Relaxed surfaces of TaSiSb (P4/nmm)

Miller indices refer to the conventional cell with roughly a = 3.6 Å, c = 8.2 Å. A slab's termination, or an adsorbate's site, needn't be the most stable one. Unless it was free, the lattice is the bulk crystal's, which may come from another functional.

A (001) slab (4 Sb, 4 Si and 4 Ta atoms), relaxed in RPBE:
12
Lattice="3.6971 0 0 0 3.6971 0 0 0 29.4664" pbc="T T F"
Sb 2.773 2.773 7.32
Ta 0.924 0.924 8.668
Si 2.773 0.924 10.596
Si 0.924 2.773 10.596
Ta 2.773 2.773 12.573
Sb 0.924 0.924 13.779
Sb 2.773 2.773 15.688
Ta 0.924 0.924 16.894
Si 2.773 0.924 18.871
Si 0.924 2.773 18.871
Ta 2.773 2.773 20.799
Sb 0.924 0.924 22.147

A (001) slab with H added as an adsorbate (1 H, 16 Sb, 16 Si and 16 Ta atoms), relaxed in RPBE with the first 24 atoms held:
49
Lattice="7.3943 0 0 0 7.3943 0 0 0 29.4664" pbc="T T F"
Sb 2.773 2.773 6.07
Sb 6.47 2.773 6.07
Sb 2.773 6.47 6.07
Sb 6.47 6.47 6.07
Ta 0.924 0.924 7.418
Ta 4.621 0.924 7.418
Ta 0.924 4.621 7.418
Ta 4.621 4.621 7.418
Si 2.773 0.924 9.346
Si 6.47 0.924 9.346
Si 0.924 2.773 9.346
Si 4.621 2.773 9.346
Si 2.773 4.621 9.346
Si 6.47 4.621 9.346
Si 0.924 6.47 9.346
Si 4.621 6.47 9.346
Ta 2.773 2.773 11.323
Ta 6.47 2.773 11.323
Ta 2.773 6.47 11.323
Ta 6.47 6.47 11.323
Sb 0.924 0.924 12.529
Sb 4.621 0.924 12.529
Sb 0.924 4.621 12.529
Sb 4.621 4.621 12.529
Sb 2.77 2.77 14.436
Sb 6.472 2.77 14.436
Sb 2.77 6.472 14.436
Sb 6.472 6.472 14.436
Ta 0.924 0.924 15.644
Ta 4.621 0.924 15.64
Ta 0.924 4.621 15.64
Ta 4.621 4.621 15.629
Si 2.78 0.924 17.623
Si 6.463 0.924 17.623
Si 0.924 2.78 17.623
Si 4.621 2.774 17.606
Si 2.774 4.621 17.606
Si 6.469 4.621 17.606
Si 0.924 6.463 17.623
Si 4.621 6.469 17.606
Ta 2.799 2.799 19.545
Ta 6.444 2.799 19.545
Ta 2.799 6.444 19.545
Ta 6.444 6.444 19.545
Sb 0.924 0.924 20.731
Sb 4.621 0.924 20.94
Sb 0.924 4.621 20.94
Sb 4.621 4.621 20.905
H 0.924 0.924 22.451

A (001) slab with H added as an adsorbate (1 H, 16 Sb, 16 Si and 16 Ta atoms), relaxed in RPBE with the first 24 atoms held:
49
Lattice="7.3943 0 0 0 7.3943 0 0 0 29.4664" pbc="T T F"
Sb 2.773 2.773 6.07
Sb 6.47 2.773 6.07
Sb 2.773 6.47 6.07
Sb 6.47 6.47 6.07
Ta 0.924 0.924 7.418
Ta 4.621 0.924 7.418
Ta 0.924 4.621 7.418
Ta 4.621 4.621 7.418
Si 2.773 0.924 9.346
Si 6.47 0.924 9.346
Si 0.924 2.773 9.346
Si 4.621 2.773 9.346
Si 2.773 4.621 9.346
Si 6.47 4.621 9.346
Si 0.924 6.47 9.346
Si 4.621 6.47 9.346
Ta 2.773 2.773 11.323
Ta 6.47 2.773 11.323
Ta 2.773 6.47 11.323
Ta 6.47 6.47 11.323
Sb 0.924 0.924 12.529
Sb 4.621 0.924 12.529
Sb 0.924 4.621 12.529
Sb 4.621 4.621 12.529
Sb 2.773 2.773 14.442
Sb 6.47 2.773 14.439
Sb 2.773 6.47 14.439
Sb 6.47 6.47 14.442
Ta 0.923 0.923 15.645
Ta 4.623 0.923 15.645
Ta 0.923 4.623 15.645
Ta 4.623 4.623 15.645
Si 2.773 0.924 17.622
Si 6.47 0.936 17.62
Si 0.924 2.773 17.622
Si 4.621 2.773 17.622
Si 2.773 4.621 17.622
Si 6.47 4.609 17.62
Si 0.936 6.47 17.62
Si 4.609 6.47 17.62
Ta 2.773 2.773 19.515
Ta 6.47 2.773 19.586
Ta 2.773 6.47 19.586
Ta 6.47 6.47 19.568
Sb 0.935 0.935 20.895
Sb 4.611 0.935 20.895
Sb 0.935 4.611 20.895
Sb 4.611 4.611 20.895
H 6.47 6.47 21.388

A (001) slab with CO added as an adsorbate (1 C, 1 O, 16 Sb, 16 Si and 16 Ta atoms), relaxed in RPBE with the first 24 atoms held:
50
Lattice="7.3943 0 0 0 7.3943 0 0 0 29.4664" pbc="T T F"
Sb 2.773 2.773 6.07
Sb 6.47 2.773 6.07
Sb 2.773 6.47 6.07
Sb 6.47 6.47 6.07
Ta 0.924 0.924 7.418
Ta 4.621 0.924 7.418
Ta 0.924 4.621 7.418
Ta 4.621 4.621 7.418
Si 2.773 0.924 9.346
Si 6.47 0.924 9.346
Si 0.924 2.773 9.346
Si 4.621 2.773 9.346
Si 2.773 4.621 9.346
Si 6.47 4.621 9.346
Si 0.924 6.47 9.346
Si 4.621 6.47 9.346
Ta 2.773 2.773 11.323
Ta 6.47 2.773 11.323
Ta 2.773 6.47 11.323
Ta 6.47 6.47 11.323
Sb 0.924 0.924 12.529
Sb 4.621 0.924 12.529
Sb 0.924 4.621 12.529
Sb 4.621 4.621 12.529
Sb 2.772 2.772 14.437
Sb 6.469 2.772 14.431
Sb 2.772 6.47 14.447
Sb 6.469 6.469 14.437
Ta 0.914 0.933 15.642
Ta 4.629 0.933 15.642
Ta 0.914 4.612 15.642
Ta 4.629 4.612 15.642
Si 2.772 0.934 17.599
Si 6.469 0.921 17.63
Si 0.926 2.772 17.629
Si 4.617 2.772 17.629
Si 2.772 4.611 17.599
Si 6.469 4.624 17.629
Si 0.913 6.469 17.599
Si 4.63 6.469 17.599
Ta 2.771 6.469 19.474
Ta 2.772 2.772 19.563
Ta 6.469 6.469 19.563
Ta 6.468 2.773 19.67
Sb 0.984 0.863 20.895
Sb 4.559 0.862 20.896
Sb 0.984 4.682 20.896
Sb 4.558 4.683 20.897
C 6.468 2.773 21.826
O 6.468 2.773 22.994
